Relaxed structures from a DFT study of an N dangling bond (backed by two Si) near the interface of nitrided SiO2 on Si(110)

They can include metastable forms and reference structures, such as a clean host or a free molecule. Learned potentials proposed many of the starting structures, and made any amorphous part.

A reaction's end (H5N8O68Si155, charge +1), relaxed in HSE06:
236
Lattice="10.8886 0 0 0 11.5491 0 -0.726 -0.4287 31.4864" pbc="T T T"
O 5.21 3.4 0.082
N 2.474 2.963 0.188
Si 1.273 7.891 0.523
Si 1.172 4.049 0.742
Si 2.567 5.891 0.671
Si 7.746 1.76 0.884
Si 7.836 5.498 0.857
Si 2.834 9.567 0.902
Si 6.531 11.333 0.929
Si 6.597 7.496 0.953
Si 7.911 9.427 1.022
Si 1.156 11.265 1.069
Si 6.409 3.627 1.184
Si 2.419 1.654 1.254
Si 10.757 7.569 2.57
Si 9.35 1.75 2.677
Si 10.809 3.612 2.744
Si 9.405 5.574 2.664
Si 3.806 5.722 2.762
Si 5.283 7.534 2.888
Si 9.325 9.432 2.889
Si 3.947 9.469 2.932
Si 5.286 11.359 2.913
Si 3.932 1.736 3.015
Si 10.684 11.355 2.965
Si 5.129 3.774 3.059
Si 1.116 7.558 4.637
Si 8.017 1.798 4.671
Si 1.18 3.69 4.737
Si 8.068 5.619 4.679
Si 2.485 5.656 4.702
Si 6.65 3.731 4.826
Si 6.66 7.516 4.777
Si 7.995 9.447 4.816
Si 2.501 9.456 4.772
Si 6.684 11.406 4.784
Si 2.511 1.755 4.872
Si 1.159 11.39 4.859
Si 9.336 1.79 6.643
Si 3.885 5.631 6.628
Si 10.697 7.558 6.625
Si 3.931 1.778 6.739
Si 5.275 3.72 6.723
Si 10.708 3.703 6.66
Si 9.354 5.628 6.655
Si 5.272 7.533 6.678
Si 3.911 9.465 6.668
Si 9.336 9.47 6.735
Si 5.281 11.396 6.691
Si 10.677 11.403 6.747
Si 2.546 1.783 8.644
Si 7.973 1.786 8.578
Si 1.185 3.706 8.579
Si 6.623 3.717 8.633
Si 2.536 5.635 8.562
Si 7.99 5.635 8.592
Si 6.616 7.549 8.611
Si 1.179 7.56 8.558
Si 2.546 9.481 8.592
Si 7.971 9.475 8.646
Si 1.185 11.407 8.634
Si 6.619 11.403 8.633
Si -0.182 -0.139 10.546
Si 9.348 1.784 10.498
Si -0.179 3.71 10.497
Si 5.25 3.72 10.532
Si 3.887 5.64 10.494
Si 9.352 5.64 10.521
Si -0.178 7.568 10.505
Si 5.248 7.562 10.522
Si 3.892 9.486 10.523
Si 5.254 -0.141 10.563
Si 3.901 1.787 10.57
Si 9.344 9.487 10.559
Si 7.971 1.784 12.413
Si 1.175 3.71 12.422
Si 6.625 3.713 12.427
Si 2.527 5.648 12.414
Si 7.973 5.653 12.445
Si 1.169 7.575 12.445
Si 6.616 7.577 12.436
Si 1.176 -0.132 12.466
Si 6.617 -0.133 12.495
Si 2.541 1.783 12.496
Si 2.539 9.498 12.45
Si 7.98 9.494 12.488
Si 9.3 1.77 14.345
Si -0.257 3.709 14.285
Si 5.24 3.704 14.317
Si 3.932 5.651 14.3
Si -0.203 -0.125 14.37
Si 3.897 1.771 14.439
Si 9.324 5.656 14.379
Si -0.198 7.583 14.378
Si 5.271 7.597 14.359
Si 3.925 9.53 14.358
Si 9.339 9.509 14.418
Si 5.306 -0.129 14.473
Si 1.126 3.73 16.144
Si 2.505 5.622 16.142
Si 6.598 3.692 16.204
Si 1.283 7.609 16.208
Si 6.692 7.628 16.242
Si 2.548 9.571 16.248
Si 1.088 -0.13 16.329
Si 2.433 1.809 16.309
Si 7.953 1.785 16.283
Si 7.926 5.641 16.291
Si 8.08 9.516 16.42
Si 6.618 -0.169 16.484
Si 3.931 5.642 17.962
Si 5.21 7.576 18.015
Si 5.233 3.72 18.086
Si -0.161 3.779 18.07
Si 9.445 5.715 18.068
Si 0.013 7.515 18.142
Si 3.751 1.79 18.247
Si 9.327 1.878 18.177
Si 3.784 9.393 18.236
Si -0.253 -0.055 18.311
Si 5.079 -0.096 18.363
Si 9.49 9.391 18.375
O 0.926 3.968 19.306
O 6.33 4.032 19.307
H 8.457 1.945 19.383
O 3.196 5.821 19.422
O 2.748 8.916 19.442
O 5.882 7.514 19.508
O 0.712 0.258 19.603
O 9.067 5.952 19.679
O 8.625 9.055 19.741
N 0.655 7.108 19.757
O 5.603 0.388 19.901
N 3.155 1.433 19.901
Si 1.855 8.082 20.533
Si 1.657 1.059 20.633
Si 10.276 6.36 20.72
Si 4.603 1.301 20.852
Si 1.033 3.921 20.927
Si 5.995 4.058 20.9
Si 3.437 5.685 21.02
O 4.96 2.855 21.102
Si 5.894 7.153 21.076
O 0.894 2.348 21.288
N 5.178 5.557 21.322
Si 8.529 8.486 21.263
O 2.494 4.436 21.445
O 1.112 9.24 21.399
O 7.414 7.343 21.504
N -0.239 4.903 21.587
O 7.328 3.597 21.708
N 2.824 7.168 21.683
O 9.821 7.594 21.68
O 2.019 0.106 21.875
O 5.142 8.285 21.964
O 8.267 9.793 22.156
O 8.219 0.945 22.309
O 4.648 0.71 22.35
Si 1.713 10.226 22.52
Si 7.804 2.462 22.788
Si 3.781 8.105 22.812
O 3.059 9.523 23.086
Si 8.021 11.062 23.102
Si 9.99 4.545 23.151
O 9.178 3.133 23.356
O 8.954 5.685 23.64
Si 5.513 0.813 23.715
O 6.489 2.15 23.747
O 0.669 10.467 23.695
O 6.524 11.091 23.733
O 0.458 4.548 24.054
O 4.168 7.502 24.277
O 9.045 10.905 24.332
O 6.708 6.843 24.548
Si 8.142 6.192 24.949
Si -0.356 10.684 24.888
O 4.448 0.76 24.951
Si 5.295 6.97 25.319
Si 0.901 5.269 25.416
O 0.761 6.9 25.401
O 9.017 7.365 25.634
O 0.005 0.481 25.724
O 4.845 5.5 25.801
O -0.243 9.38 25.848
O 2.36 4.731 25.858
H 7.905 5.078 25.874
Si -0.411 7.798 26.13
Si 4.118 -0.001 26.34
O 4.978 10.206 26.343
O -0.241 4.823 26.47
Si 3.76 4.743 26.687
O 5.493 7.793 26.718
O 2.591 11.095 26.705
O 4.4 3.311 27.074
Si -0.463 0.877 27.214
O 8.941 0.23 27.387
Si 5.597 9.226 27.447
O -0.46 2.455 27.513
O 4.598 0.863 27.615
O -0.342 7.535 27.733
O 7.126 9.708 27.68
Si -0.236 4.015 27.84
O 3.504 5.45 28.123
Si 1.868 10.804 28.139
O 0.595 0.224 28.254
Si 4.566 2.296 28.321
Si 8.155 10.749 28.348
O 1.41 9.279 28.401
O 1.165 4.301 28.599
O 9.47 4.631 28.76
Si 0.617 7.978 28.943
O 4.78 9.278 28.882
Si 2.264 5.368 29.143
O 9.295 9.857 29.069
O 5.912 2.349 29.221
O 3.313 2.565 29.334
O 1.709 6.854 29.26
O 7.346 0.103 29.418
O 2.899 11.095 29.366
O 8.393 2.539 29.739
Si 7.122 1.59 30.007
Si 3.953 10.069 30.046
Si 8.926 4.001 30.13
H 0.049 1.309 30.219
H -0.623 1.287 30.526
N -0.18 8.079 30.49
Si 9.564 9.35 30.563
N 2.705 4.882 30.727
Si 3.101 3.209 30.806
O 7.833 4.938 30.854
O 4.917 10.933 31.017
O 10.157 3.796 31.146
O 3.095 9.11 31.057
H 4.992 7.111 31.237
O 8.167 8.888 31.196
O -0.703 10.601 31.399
